Relaxed structures: F-43m GaAs(100) on I4/mmm Ba2HfS4(001)

8 cells of GaAs(100) on 5 of Ba2HfS4(001), with [001] along [2-10]; the film is strained by −2.6% and −2.6% in the plane and +2.4% along its normal. The learned potential PET-MAD placed the film on the substrate, for up to three pairs of terminations. DFT then relaxed up to 6 Å on each side of the interface, with the rest of the substrate held and the rest of the film rigid, and the same atoms of each slab alone.

The strained slab of F-43m GaAs(100) alone (64 As and 64 Ga atoms), relaxed in r2SCAN+rVV10:
128
Lattice="4.9221 9.8442 0 -9.8442 4.9221 0 0 0 34.56" pbc="T T F"
Ga -1.249 1.22 6.89
Ga -6.171 3.681 6.89
Ga 1.212 6.142 6.89
Ga -3.71 8.603 6.89
As -1.966 3.377 7.045
As 1.932 3.985 7.045
As -6.888 5.838 7.044
As -2.99 6.446 7.045
As 0.495 8.299 7.044
As 4.393 8.908 7.045
As -4.427 10.759 7.045
As -0.529 11.369 7.045
Ga -3.709 2.45 8.589
Ga -0.017 3.68 8.589
Ga -8.63 4.911 8.588
Ga -4.939 6.141 8.589
Ga -1.247 7.372 8.589
Ga 2.444 8.602 8.589
Ga -6.17 9.833 8.589
Ga -2.478 11.063 8.589
As 0.592 1.832 10.053
As -4.33 4.294 10.053
As -0.624 5.529 10.053
As 3.053 6.755 10.053
As -5.546 7.99 10.053
As -1.869 9.215 10.053
As 1.837 10.451 10.053
As -3.085 12.912 10.053
Ga -1.247 1.221 11.5
Ga -6.169 3.682 11.5
Ga -2.477 4.912 11.489
Ga 1.214 6.143 11.5
Ga -7.399 7.373 11.489
Ga -3.708 8.604 11.5
Ga -0.016 9.834 11.489
Ga -4.938 12.295 11.489
As -1.862 3.067 12.939
As 1.83 4.297 12.939
As -6.784 5.528 12.939
As -3.092 6.758 12.939
As 0.6 7.989 12.939
As 4.291 9.219 12.939
As -4.323 10.45 12.939
As -0.631 11.68 12.939
Ga -3.707 2.451 14.385
Ga -0.016 3.682 14.385
Ga -8.63 4.912 14.385
Ga -4.938 6.143 14.385
Ga -1.246 7.373 14.385
Ga 2.445 8.604 14.385
Ga -6.168 9.835 14.385
Ga -2.477 11.065 14.385
As 0.599 1.836 15.832
As -4.323 4.297 15.832
As -0.631 5.528 15.832
As 3.061 6.758 15.832
As -5.553 7.989 15.832
As -1.862 9.219 15.832
As 1.83 10.45 15.832
As -3.092 12.911 15.832
Ga -1.246 1.221 17.278
Ga -6.168 3.682 17.278
Ga -2.477 4.912 17.278
Ga 1.215 6.143 17.278
Ga -7.399 7.373 17.278
Ga -3.707 8.604 17.278
Ga -0.016 9.835 17.278
Ga -4.938 12.296 17.278
As -1.862 3.067 18.724
As 1.83 4.297 18.724
As -6.784 5.528 18.724
As -3.092 6.758 18.724
As 0.6 7.989 18.724
As 4.291 9.219 18.724
As -4.323 10.45 18.724
As -0.631 11.68 18.724
Ga -3.707 2.451 20.171
Ga -0.016 3.682 20.171
Ga -8.63 4.912 20.171
Ga -4.938 6.143 20.171
Ga -1.246 7.373 20.171
Ga 2.445 8.604 20.171
Ga -6.168 9.835 20.171
Ga -2.477 11.065 20.171
As 0.599 1.836 21.617
As -4.323 4.297 21.617
As -0.631 5.528 21.617
As 3.061 6.758 21.617
As -5.553 7.989 21.617
As -1.862 9.219 21.617
As 1.83 10.45 21.617
As -3.092 12.911 21.617
Ga -1.246 1.221 23.064
Ga -6.168 3.682 23.064
Ga -2.477 4.912 23.064
Ga 1.215 6.143 23.064
Ga -7.399 7.373 23.064
Ga -3.707 8.604 23.064
Ga -0.016 9.835 23.064
Ga -4.938 12.296 23.064
As -1.861 3.072 24.501
As 1.834 4.291 24.503
As -6.783 5.534 24.501
As -3.088 6.752 24.503
As 0.6 7.995 24.501
As 4.295 9.213 24.503
As -4.322 10.456 24.501
As -0.627 11.674 24.503
Ga -3.706 2.455 25.979
Ga -0.014 3.679 25.981
Ga -8.628 4.916 25.979
Ga -4.936 6.14 25.981
Ga -1.245 7.377 25.979
Ga 2.447 8.601 25.981
Ga -6.167 9.838 25.979
Ga -2.475 11.062 25.981
As 0.289 1.733 27.514
As -4.633 4.194 27.514
As -0.315 5.634 27.513
As 2.75 6.655 27.514
As -5.237 8.095 27.513
As -2.172 9.116 27.514
As 2.146 10.556 27.513
As -2.776 13.018 27.513
Ga -2.473 4.914 27.631
Ga -7.395 7.375 27.631
Ga -0.012 9.836 27.631
Ga -4.934 12.297 27.631

The interface (64 As, 30 Ba, 64 Ga, 15 Hf and 60 S atoms), relaxed in r2SCAN+rVV10:
233
Lattice="4.9221 9.8442 0 -9.8442 4.9221 0 0 0 60.48" pbc="T T F"
S -4.925 4.919 6.927
S -0.003 4.919 6.927
S -4.925 9.841 6.927
S -0.003 9.841 6.927
S 4.919 9.841 6.927
Ba -2.458 2.459 7.346
Ba -7.38 7.381 7.346
Ba -2.458 7.381 7.346
Ba 2.464 7.381 7.346
Ba -2.458 12.303 7.346
Hf -4.921 4.92 9.446
Hf 0.001 4.92 9.446
Hf -4.921 9.842 9.446
Hf 0.001 9.842 9.446
Hf -4.921 14.764 9.446
S -4.918 2.459 9.487
S 0.004 2.459 9.487
S -7.382 4.919 9.487
S -2.46 4.919 9.487
S -4.918 7.381 9.487
S 0.004 7.381 9.487
S -7.382 9.841 9.487
S -2.46 9.841 9.487
S 2.462 9.841 9.487
S -4.918 12.303 9.487
Ba -2.461 2.461 11.721
Ba -7.383 7.383 11.721
Ba -2.461 7.383 11.721
Ba 2.461 7.383 11.721
Ba -2.461 12.305 11.721
S 0 0 12.039
S -4.922 4.922 12.039
S 0 4.922 12.039
S -4.922 9.844 12.039
S 0 9.844 12.039
S -2.461 2.461 14.795
S -7.383 7.383 14.795
S -2.461 7.383 14.795
S 2.461 7.383 14.795
S -2.461 12.305 14.795
Ba 0 0 15.114
Ba -4.922 4.922 15.114
Ba 0 4.922 15.114
Ba -4.922 9.844 15.114
Ba 0 9.844 15.114
S -4.922 2.461 17.352
Hf -2.461 2.461 17.352
S 0 2.461 17.352
S -7.383 4.922 17.352
S -2.461 4.922 17.352
S 2.461 4.922 17.352
Hf -7.383 7.383 17.352
S -4.922 7.383 17.352
Hf -2.461 7.383 17.352
S 0 7.383 17.352
Hf 2.461 7.383 17.352
S -2.461 9.844 17.352
S 2.461 9.844 17.352
S -4.922 12.305 17.352
Hf -2.461 12.305 17.352
Ba 0 0 19.589
Ba -4.922 4.922 19.589
Ba 0 4.922 19.589
Ba -4.922 9.844 19.589
Ba 0 9.844 19.589
S -2.461 2.461 19.908
S -7.383 7.383 19.908
S -2.461 7.383 19.908
S 2.461 7.383 19.908
S -2.461 12.305 19.908
S 0 0 22.664
S -4.922 4.922 22.664
S 0 4.922 22.664
S -4.922 9.844 22.664
S 0 9.844 22.664
Ba -2.461 2.461 22.982
Ba -7.383 7.383 22.982
Ba -2.461 7.383 22.982
Ba 2.461 7.383 22.982
Ba -2.461 12.305 22.982
S 0.056 2.44 25.098
S -4.936 2.467 25.141
S -2.446 4.953 25.121
Hf -4.914 9.847 25.083
S 2.451 9.792 25.097
Hf -4.912 4.931 25.241
S -7.39 4.895 25.298
Hf 0.016 4.897 25.26
S -4.964 7.427 25.304
S 0.006 7.373 25.292
S -2.484 9.8 25.326
Hf -0.002 9.844 25.264
Hf 4.909 9.835 25.301
S -7.339 9.926 25.383
S -4.854 12.26 25.484
Ba -2.46 2.464 27.306
Ba -2.361 7.22 27.519
Ba -7.486 7.31 27.501
Ba 2.372 7.622 27.545
Ba -2.206 12.331 27.56
S -0.086 4.674 27.726
S -4.802 4.968 27.688
S 0.077 9.971 27.751
S 4.645 9.975 27.765
S -4.783 9.327 28.238
As -7.368 4.946 29.853
As -4.864 10.804 29.971
As -3.592 3.393 30.244
As 0.046 6.686 30.162
Ga -5.439 4.942 31.247
Ga -2.701 10.965 31.428
Ga -8.872 4.688 31.641
Ga -0.201 11.725 31.572
Ga 1.22 7.997 31.728
Ga -6.15 9.601 31.726
Ga -1.738 3.212 31.769
Ga -1.61 7.164 31.762
As -6.121 7.366 32.685
As -0.276 1.515 32.813
As -2.662 8.961 32.941
As 1.01 10.051 32.939
As 2.367 6.291 33.005
As -3.884 12.53 32.991
As -1.519 5.171 33.122
As -5.204 3.701 33.28
Ga -8.113 7.058 34.205
Ga 0.463 5.691 34.447
Ga -4.525 8.189 34.354
Ga 2.898 10.647 34.388
Ga -0.805 9.425 34.451
Ga -5.705 11.911 34.48
Ga -3.333 4.492 34.563
Ga -2.18 13.162 34.609
As 1.062 3.84 35.847
As -2.644 2.618 35.901
As -7.65 5.256 35.876
As -3.918 6.397 35.898
As -0.188 7.562 35.873
As 3.489 8.831 35.881
As -5.11 10.022 35.871
As -1.447 11.263 35.918
Ga -0.82 3.279 37.326
Ga -5.742 5.74 37.326
Ga -2.051 6.971 37.326
Ga 1.641 8.201 37.326
Ga -6.973 9.432 37.326
Ga -3.281 10.662 37.326
Ga 0.41 11.893 37.326
Ga -4.512 14.354 37.326
As -0.205 1.433 38.772
As -5.127 3.894 38.772
As -1.436 5.125 38.772
As 2.256 6.355 38.772
As -6.358 7.586 38.772
As -2.666 8.816 38.772
As 1.025 10.047 38.772
As -3.897 12.508 38.772
Ga -3.281 4.51 40.219
Ga 0.41 5.74 40.219
Ga -8.204 6.971 40.219
Ga -4.512 8.201 40.219
Ga -0.82 9.432 40.219
Ga 2.871 10.662 40.219
Ga -5.742 11.893 40.219
Ga -2.051 13.123 40.219
As -2.666 2.664 41.665
As 1.025 3.894 41.665
As -7.588 5.125 41.665
As -3.897 6.355 41.665
As -0.205 7.586 41.665
As 3.486 8.816 41.665
As -5.127 10.047 41.665
As -1.436 11.277 41.665
Ga -0.82 3.279 43.112
Ga -5.742 5.74 43.112
Ga -2.051 6.971 43.112
Ga 1.641 8.201 43.112
Ga -6.973 9.432 43.112
Ga -3.281 10.662 43.112
Ga 0.41 11.893 43.112
Ga -4.512 14.354 43.112
As -0.205 1.433 44.558
As -5.127 3.894 44.558
As -1.436 5.125 44.558
As 2.256 6.355 44.558
As -6.358 7.586 44.558
As -2.666 8.816 44.558
As 1.025 10.047 44.558
As -3.897 12.508 44.558
Ga -3.281 4.51 46.004
Ga 0.41 5.74 46.004
Ga -8.204 6.971 46.004
Ga -4.512 8.201 46.004
Ga -0.82 9.432 46.004
Ga 2.871 10.662 46.004
Ga -5.742 11.893 46.004
Ga -2.051 13.123 46.004
As -2.666 2.664 47.451
As 1.025 3.894 47.451
As -7.588 5.125 47.451
As -3.897 6.355 47.451
As -0.205 7.586 47.451
As 3.486 8.816 47.451
As -5.127 10.047 47.451
As -1.436 11.277 47.451
Ga -0.84 3.273 48.898
Ga -5.762 5.734 48.898
Ga -2.033 6.979 48.898
Ga 1.622 8.195 48.898
Ga -6.955 9.44 48.898
Ga -3.301 10.656 48.898
Ga 0.428 11.901 48.898
Ga -4.494 14.362 48.898
As -0.211 1.433 50.366
As -5.133 3.894 50.366
As -1.445 5.122 50.363
As 2.25 6.355 50.366
As -6.367 7.583 50.363
As -2.672 8.816 50.366
As 1.016 10.044 50.363
As -3.906 12.505 50.363
Ga -3.434 4.945 51.744
Ga 0.55 5.289 51.734
Ga -8.356 7.406 51.744
Ga -4.372 7.75 51.734
Ga -0.973 9.867 51.744
Ga 3.011 10.211 51.734
Ga -5.895 12.328 51.744
Ga -1.911 12.672 51.734
As 1.02 3.894 53.543
As -3.902 6.355 53.543
As 3.481 8.816 53.543
As -1.441 11.277 53.543

The strained slab of F-43m GaAs(100) alone (64 As and 64 Ga atoms), relaxed in r2SCAN+rVV10:
128
Lattice="4.9221 9.8442 0 -9.8442 4.9221 0 0 0 38.4" pbc="T T F"
As -2.659 2.644 7.321
As -7.571 5.08 7.321
As -0.19 7.541 7.322
As -5.116 10.018 7.32
Ga -4.051 2.187 9.127
Ga -1.276 3.112 9.131
Ga -8.971 4.647 9.127
Ga -6.196 5.572 9.132
Ga -1.59 7.107 9.127
Ga 1.185 8.032 9.132
Ga -6.512 9.572 9.126
Ga -3.736 10.496 9.131
As -0.198 1.419 10.512
As -5.12 3.88 10.514
As -1.433 5.11 10.514
As 2.263 6.342 10.514
As -6.356 7.573 10.512
As -2.659 8.804 10.512
As 1.028 10.032 10.512
As -3.894 12.494 10.515
Ga -3.282 4.513 11.981
Ga 0.421 5.709 11.977
Ga -8.204 6.974 11.98
Ga -4.501 8.169 11.975
Ga -0.821 9.435 11.98
Ga 2.882 10.63 11.976
Ga -5.743 11.896 11.981
Ga -2.04 13.092 11.977
As -2.658 2.649 13.413
As 1.032 3.882 13.432
As -7.58 5.111 13.413
As -3.89 6.343 13.432
As -0.197 7.573 13.413
As 3.494 8.804 13.432
As -5.119 10.032 13.413
As -1.429 11.265 13.432
Ga -0.814 3.269 14.863
Ga -5.736 5.73 14.863
Ga -2.044 6.96 14.863
Ga 1.648 8.191 14.863
Ga -6.966 9.421 14.863
Ga -3.274 10.652 14.863
Ga 0.417 11.882 14.863
Ga -4.505 14.343 14.863
As -0.198 1.423 16.31
As -5.12 3.884 16.31
As -1.429 5.114 16.31
As 2.263 6.345 16.31
As -6.351 7.575 16.31
As -2.659 8.806 16.31
As 1.032 10.036 16.31
As -3.89 12.498 16.31
Ga -3.274 4.499 17.756
Ga 0.417 5.73 17.756
Ga -8.197 6.96 17.756
Ga -4.505 8.191 17.756
Ga -0.814 9.421 17.756
Ga 2.878 10.652 17.756
Ga -5.736 11.882 17.756
Ga -2.044 13.113 17.756
As -2.659 2.653 19.203
As 1.032 3.884 19.203
As -7.581 5.114 19.203
As -3.89 6.345 19.203
As -0.198 7.575 19.203
As 3.493 8.806 19.203
As -5.12 10.036 19.203
As -1.429 11.267 19.203
Ga -0.814 3.269 20.649
Ga -5.736 5.73 20.649
Ga -2.044 6.96 20.649
Ga 1.648 8.191 20.649
Ga -6.966 9.421 20.649
Ga -3.274 10.652 20.649
Ga 0.417 11.882 20.649
Ga -4.505 14.343 20.649
As -0.198 1.423 22.096
As -5.12 3.884 22.096
As -1.429 5.114 22.096
As 2.263 6.345 22.096
As -6.351 7.575 22.096
As -2.659 8.806 22.096
As 1.032 10.036 22.096
As -3.89 12.498 22.096
Ga -3.274 4.499 23.542
Ga 0.417 5.73 23.542
Ga -8.197 6.96 23.542
Ga -4.505 8.191 23.542
Ga -0.814 9.421 23.542
Ga 2.878 10.652 23.542
Ga -5.736 11.882 23.542
Ga -2.044 13.113 23.542
As -2.659 2.653 24.989
As 1.032 3.884 24.989
As -7.581 5.114 24.989
As -3.89 6.345 24.989
As -0.198 7.575 24.989
As 3.493 8.806 24.989
As -5.12 10.036 24.989
As -1.429 11.267 24.989
Ga -0.833 3.262 26.436
Ga -5.755 5.723 26.436
Ga -2.026 6.968 26.436
Ga 1.628 8.184 26.436
Ga -6.948 9.429 26.436
Ga -3.294 10.646 26.436
Ga 0.435 11.89 26.436
Ga -4.487 14.351 26.436
As -0.204 1.422 27.903
As -5.126 3.883 27.903
As -1.438 5.111 27.901
As 2.257 6.344 27.903
As -6.36 7.572 27.901
As -2.665 8.805 27.903
As 1.023 10.033 27.901
As -3.899 12.494 27.901
Ga -3.427 4.935 29.282
Ga 0.557 5.279 29.272
Ga -8.349 7.396 29.282
Ga -4.365 7.74 29.272
Ga -0.966 9.857 29.282
Ga 3.018 10.201 29.272
Ga -5.888 12.318 29.282
Ga -1.904 12.662 29.272
As 1.027 3.883 31.081
As -3.895 6.344 31.081
As 3.488 8.805 31.081
As -1.434 11.266 31.081
